Relaxed structures from a DFT study of the reaction Cl* + H* → HCl(g) (recombinative desorption) at the two atoms of one dimer (Si-Cl and Sn-H) on otherwise H-covered Si(001)-2×1

They can include metastable forms and reference structures, such as a clean host or a free molecule. Learned potentials proposed many of the starting structures, and made any amorphous part.

A slab (ClH47Si111Sn), relaxed in r2SCAN+rVV10 with the first 64 atoms held:
160
Lattice="15.3748 0 0 0 15.3748 0 0 0 25" pbc="T T F"
H 1.922 0.789 6
H 5.766 0.789 6
H 9.609 0.789 6
H 13.453 0.789 6
H 1.922 3.055 6
H 5.766 3.055 6
H 9.609 3.055 6
H 13.453 3.055 6
H 1.922 4.633 6
H 5.766 4.633 6
H 9.609 4.633 6
H 13.453 4.633 6
H 1.922 6.899 6
H 5.766 6.899 6
H 9.609 6.899 6
H 13.453 6.899 6
H 1.922 8.476 6
H 5.766 8.476 6
H 9.609 8.476 6
H 13.453 8.476 6
H 1.922 10.742 6
H 5.766 10.742 6
H 9.609 10.742 6
H 13.453 10.742 6
H 1.922 12.32 6
H 5.766 12.32 6
H 9.609 12.32 6
H 13.453 12.32 6
H 1.922 14.586 6
H 5.766 14.586 6
H 9.609 14.586 6
H 13.453 14.586 6
Si 1.922 1.922 6.968
Si 5.766 1.922 6.968
Si 9.609 1.922 6.968
Si 13.453 1.922 6.968
Si 1.922 5.766 6.968
Si 5.766 5.766 6.968
Si 9.609 5.766 6.968
Si 13.453 5.766 6.968
Si 1.922 9.609 6.968
Si 5.766 9.609 6.968
Si 9.609 9.609 6.968
Si 13.453 9.609 6.968
Si 1.922 13.453 6.968
Si 5.766 13.453 6.968
Si 9.609 13.453 6.968
Si 13.453 13.453 6.968
Si 0 1.922 8.327
Si 3.844 1.922 8.327
Si 7.687 1.922 8.327
Si 11.531 1.922 8.327
Si 0 5.766 8.327
Si 3.844 5.766 8.327
Si 7.687 5.766 8.327
Si 11.531 5.766 8.327
Si 0 9.609 8.327
Si 3.844 9.609 8.327
Si 7.687 9.609 8.327
Si 11.531 9.609 8.327
Si 0 13.453 8.327
Si 3.844 13.453 8.327
Si 7.687 13.453 8.327
Si 11.531 13.453 8.327
Si 3.875 0 9.683
Si 7.651 0 9.681
Si 11.564 0 9.683
Si 15.343 0 9.682
Si 3.873 3.842 9.68
Si 7.655 3.844 9.685
Si 11.559 3.845 9.687
Si 15.345 3.842 9.68
Si 3.878 7.687 9.684
Si 7.662 7.687 9.691
Si 11.566 7.687 9.687
Si 15.341 7.687 9.688
Si 3.873 11.533 9.68
Si 7.655 11.53 9.685
Si 11.559 11.53 9.687
Si 15.345 11.533 9.68
Si 1.922 0 10.958
Si 9.605 0 10.95
Si 1.922 3.843 10.958
Si 9.605 3.853 10.969
Si 1.924 7.687 10.959
Si 9.619 7.687 10.972
Si 1.922 11.532 10.958
Si 9.605 11.522 10.969
Si 5.764 0 11.124
Si 13.456 0 11.122
Si 5.76 3.838 11.117
Si 13.458 3.836 11.117
Si 5.767 7.687 11.126
Si 13.451 7.687 11.134
Si 5.76 11.537 11.117
Si 13.458 11.538 11.117
Si 1.921 1.922 12.274
Si 9.604 1.919 12.269
Si 1.927 5.765 12.274
Si 9.621 5.774 12.302
Si 1.926 9.61 12.274
Si 9.621 9.601 12.302
Si 1.921 13.453 12.274
Si 9.604 13.456 12.269
Si 5.762 1.921 12.525
Si 13.455 1.918 12.525
Si 13.469 5.75 12.52
Si 5.756 5.755 12.516
Si 5.755 9.62 12.516
Si 13.469 9.625 12.52
Si 5.762 13.454 12.525
Si 13.455 13.456 12.525
Si 0.11 1.921 13.768
Si 3.733 1.921 13.767
Si 7.793 1.92 13.764
Si 11.419 1.896 13.757
Si 7.775 5.75 13.764
Si 11.457 5.677 13.768
Si 0.117 5.762 13.767
Si 3.735 5.764 13.77
Si 0.116 9.612 13.767
Si 3.735 9.61 13.77
Si 7.775 9.625 13.764
Si 11.456 9.698 13.768
Si 0.11 13.453 13.768
Si 3.733 13.453 13.767
Si 7.793 13.455 13.764
Si 11.419 13.479 13.756
Si 0.718 0 14.988
Si 3.126 0 14.987
Si 8.4 0 14.986
Si 10.807 0 14.986
Si 0.721 3.842 14.989
Si 3.129 3.842 14.99
Si 8.404 3.835 14.992
Si 10.813 3.789 14.987
Si 0.72 7.687 14.984
Si 3.13 7.687 14.99
Si 8.223 7.687 15.011
Si 0.721 11.533 14.989
Si 3.129 11.533 14.99
Si 8.404 11.54 14.992
Si 10.813 11.586 14.987
Sn 10.845 7.687 15.24
H 0.182 0 16.381
H 3.663 0.001 16.38
H 7.862 -0.001 16.379
H 11.35 0 16.376
H 0.182 3.843 16.381
H 3.666 3.841 16.382
H 7.868 3.832 16.385
H 11.353 3.798 16.379
H 0.182 7.687 16.377
H 3.657 7.688 16.385
H 0.183 11.53 16.382
H 3.666 11.534 16.382
H 7.867 11.543 16.384
H 11.352 11.578 16.38
Cl 7.199 7.686 16.828
H 11.444 7.688 16.846

A slab (H46Si111Sn), relaxed in r2SCAN+rVV10 with the first 64 atoms held:
158
Lattice="15.3748 0 0 0 15.3748 0 0 0 25" pbc="T T F"
H 1.922 0.789 6
H 5.766 0.789 6
H 9.609 0.789 6
H 13.453 0.789 6
H 1.922 3.055 6
H 5.766 3.055 6
H 9.609 3.055 6
H 13.453 3.055 6
H 1.922 4.633 6
H 5.766 4.633 6
H 9.609 4.633 6
H 13.453 4.633 6
H 1.922 6.899 6
H 5.766 6.899 6
H 9.609 6.899 6
H 13.453 6.899 6
H 1.922 8.476 6
H 5.766 8.476 6
H 9.609 8.476 6
H 13.453 8.476 6
H 1.922 10.742 6
H 5.766 10.742 6
H 9.609 10.742 6
H 13.453 10.742 6
H 1.922 12.32 6
H 5.766 12.32 6
H 9.609 12.32 6
H 13.453 12.32 6
H 1.922 14.586 6
H 5.766 14.586 6
H 9.609 14.586 6
H 13.453 14.586 6
Si 1.922 1.922 6.968
Si 5.766 1.922 6.968
Si 9.609 1.922 6.968
Si 13.453 1.922 6.968
Si 1.922 5.766 6.968
Si 5.766 5.766 6.968
Si 9.609 5.766 6.968
Si 13.453 5.766 6.968
Si 1.922 9.609 6.968
Si 5.766 9.609 6.968
Si 9.609 9.609 6.968
Si 13.453 9.609 6.968
Si 1.922 13.453 6.968
Si 5.766 13.453 6.968
Si 9.609 13.453 6.968
Si 13.453 13.453 6.968
Si 0 1.922 8.327
Si 3.844 1.922 8.327
Si 7.687 1.922 8.327
Si 11.531 1.922 8.327
Si 0 5.766 8.327
Si 3.844 5.766 8.327
Si 7.687 5.766 8.327
Si 11.531 5.766 8.327
Si 0 9.609 8.327
Si 3.844 9.609 8.327
Si 7.687 9.609 8.327
Si 11.531 9.609 8.327
Si 0 13.453 8.327
Si 3.844 13.453 8.327
Si 7.687 13.453 8.327
Si 11.531 13.453 8.327
Si 3.877 0 9.685
Si 7.653 0 9.681
Si 11.566 0 9.682
Si 15.345 0 9.681
Si 3.872 3.842 9.681
Si 7.654 3.844 9.684
Si 11.561 3.847 9.689
Si 15.34 3.843 9.682
Si 3.874 7.687 9.682
Si 7.664 7.687 9.688
Si 11.572 7.687 9.687
Si 15.338 7.687 9.686
Si 3.872 11.532 9.681
Si 7.654 11.53 9.684
Si 11.56 11.528 9.689
Si 15.34 11.532 9.682
Si 9.608 0 10.95
Si 1.923 0 10.958
Si 1.92 3.843 10.957
Si 9.602 3.852 10.968
Si 1.921 7.687 10.958
Si 9.62 7.687 10.968
Si 1.92 11.532 10.957
Si 9.602 11.522 10.968
Si 5.767 0 11.126
Si 13.459 0 11.12
Si 5.762 3.836 11.118
Si 13.456 3.844 11.125
Si 5.768 7.687 11.117
Si 13.455 7.687 11.138
Si 5.762 11.539 11.117
Si 13.456 11.53 11.125
Si 1.922 1.922 12.273
Si 9.611 1.919 12.268
Si 1.921 5.765 12.272
Si 9.657 5.78 12.304
Si 1.921 9.61 12.272
Si 9.657 9.595 12.304
Si 1.922 13.453 12.273
Si 9.611 13.456 12.268
Si 5.766 1.922 12.529
Si 13.457 1.919 12.52
Si 5.752 5.762 12.509
Si 13.45 5.757 12.534
Si 5.752 9.613 12.509
Si 13.45 9.618 12.534
Si 5.766 13.453 12.529
Si 13.457 13.456 12.52
Si 0.11 1.922 13.767
Si 3.735 1.921 13.767
Si 7.801 1.921 13.765
Si 11.427 1.905 13.754
Si 7.769 5.735 13.765
Si 0.11 5.765 13.765
Si 3.732 5.763 13.767
Si 11.451 5.773 13.816
Si 0.11 9.61 13.765
Si 3.732 9.612 13.767
Si 7.768 9.64 13.765
Si 11.452 9.602 13.816
Si 0.11 13.453 13.767
Si 3.735 13.454 13.767
Si 7.801 13.453 13.765
Si 11.427 13.47 13.754
Si 8.678 7.687 14.636
Si 0.719 0 14.986
Si 3.127 0 14.987
Si 8.412 0 14.988
Si 10.819 0 14.98
Si 0.718 3.844 14.986
Si 3.126 3.841 14.987
Si 8.445 3.833 14.987
Si 10.852 3.823 14.968
Si 0.719 7.687 14.984
Si 3.128 7.687 14.984
Si 0.718 11.53 14.986
Si 3.126 11.533 14.987
Si 8.445 11.542 14.987
Si 10.852 11.552 14.968
Sn 11.124 7.688 15.637
H 0.185 0 16.38
H 3.664 0 16.38
H 7.875 0 16.381
H 11.359 0 16.372
H 0.185 3.843 16.381
H 3.665 3.844 16.379
H 11.364 3.804 16.371
H 7.897 3.852 16.375
H 0.189 7.687 16.38
H 3.666 7.688 16.377
H 0.185 11.531 16.38
H 3.665 11.531 16.38
H 7.897 11.523 16.375
H 11.365 11.572 16.371

A slab (H46Si111Sn), relaxed in r2SCAN+rVV10 with the first 64 atoms held:
158
Lattice="15.3748 0 0 0 15.3748 0 0 0 25" pbc="T T F"
H 1.922 0.789 6
H 5.766 0.789 6
H 9.609 0.789 6
H 13.453 0.789 6
H 1.922 3.055 6
H 5.766 3.055 6
H 9.609 3.055 6
H 13.453 3.055 6
H 1.922 4.633 6
H 5.766 4.633 6
H 9.609 4.633 6
H 13.453 4.633 6
H 1.922 6.899 6
H 5.766 6.899 6
H 9.609 6.899 6
H 13.453 6.899 6
H 1.922 8.476 6
H 5.766 8.476 6
H 9.609 8.476 6
H 13.453 8.476 6
H 1.922 10.742 6
H 5.766 10.742 6
H 9.609 10.742 6
H 13.453 10.742 6
H 1.922 12.32 6
H 5.766 12.32 6
H 9.609 12.32 6
H 13.453 12.32 6
H 1.922 14.586 6
H 5.766 14.586 6
H 9.609 14.586 6
H 13.453 14.586 6
Si 1.922 1.922 6.968
Si 5.766 1.922 6.968
Si 9.609 1.922 6.968
Si 13.453 1.922 6.968
Si 1.922 5.766 6.968
Si 5.766 5.766 6.968
Si 9.609 5.766 6.968
Si 13.453 5.766 6.968
Si 1.922 9.609 6.968
Si 5.766 9.609 6.968
Si 9.609 9.609 6.968
Si 13.453 9.609 6.968
Si 1.922 13.453 6.968
Si 5.766 13.453 6.968
Si 9.609 13.453 6.968
Si 13.453 13.453 6.968
Si 0 1.922 8.327
Si 3.844 1.922 8.327
Si 7.687 1.922 8.327
Si 11.531 1.922 8.327
Si 0 5.766 8.327
Si 3.844 5.766 8.327
Si 7.687 5.766 8.327
Si 11.531 5.766 8.327
Si 0 9.609 8.327
Si 3.844 9.609 8.327
Si 7.687 9.609 8.327
Si 11.531 9.609 8.327
Si 0 13.453 8.327
Si 3.844 13.453 8.327
Si 7.687 13.453 8.327
Si 11.531 13.453 8.327
Si 3.874 0 9.682
Si 7.649 0 9.68
Si 11.562 0 9.684
Si 15.341 0 9.683
Si 3.879 3.844 9.684
Si 7.653 3.844 9.684
Si 11.562 3.844 9.685
Si 15.347 3.842 9.681
Si 3.881 7.687 9.684
Si 7.658 7.687 9.693
Si 11.559 7.687 9.687
Si 15.343 7.687 9.687
Si 3.879 11.531 9.684
Si 7.653 11.531 9.684
Si 11.562 11.53 9.685
Si 15.347 11.533 9.681
Si 9.602 0 10.95
Si 1.92 0 10.958
Si 1.925 3.843 10.958
Si 9.607 3.843 10.96
Si 1.925 7.687 10.958
Si 9.615 7.687 10.977
Si 1.925 11.531 10.958
Si 9.607 11.532 10.96
Si 5.761 0 11.122
Si 13.453 0 11.124
Si 5.765 3.846 11.127
Si 13.458 3.834 11.117
Si 5.765 7.687 11.133
Si 13.447 7.687 11.126
Si 5.765 11.529 11.127
Si 13.458 11.54 11.117
Si 1.92 1.922 12.274
Si 9.599 1.917 12.268
Si 1.929 5.765 12.274
Si 9.577 5.761 12.298
Si 1.929 9.61 12.274
Si 9.577 9.614 12.297
Si 1.92 13.453 12.273
Si 9.6 13.458 12.268
Si 5.761 1.921 12.521
Si 13.452 1.919 12.529
Si 5.777 5.763 12.534
Si 13.474 5.755 12.515
Si 5.777 9.612 12.534
Si 13.474 9.62 12.515
Si 5.761 13.454 12.521
Si 13.452 13.456 12.529
Si 11.455 5.633 13.748
Si 11.455 9.742 13.748
Si 0.109 1.921 13.768
Si 3.733 1.922 13.766
Si 7.787 1.927 13.762
Si 11.413 1.895 13.758
Si 0.118 5.763 13.768
Si 3.741 5.767 13.767
Si 7.781 5.839 13.824
Si 7.781 9.536 13.824
Si 0.118 9.612 13.768
Si 3.741 9.608 13.767
Si 7.787 13.448 13.762
Si 0.109 13.454 13.768
Si 3.733 13.453 13.766
Si 11.413 13.48 13.758
Sn 10.401 7.687 14.857
Si 0.718 0 14.988
Si 3.126 0 14.986
Si 8.391 0 14.982
Si 10.798 0 14.986
Si 0.722 3.841 14.988
Si 3.13 3.845 14.986
Si 10.778 3.777 14.991
Si 8.37 3.859 14.981
Si 0.719 7.687 14.986
Si 3.129 7.687 14.988
Si 0.722 11.534 14.988
Si 3.13 11.53 14.986
Si 8.37 11.515 14.981
Si 10.778 11.598 14.991
Si 7.859 7.687 15.362
H 0.182 0 16.381
H 3.661 0 16.379
H 7.856 -0.001 16.376
H 11.342 0 16.377
H 0.184 3.844 16.381
H 3.664 3.841 16.381
H 7.862 3.82 16.385
H 11.333 3.803 16.376
H 0.177 7.687 16.377
H 3.656 7.688 16.384
H 0.184 11.53 16.381
H 3.664 11.535 16.381
H 7.862 11.554 16.385
H 11.333 11.572 16.376
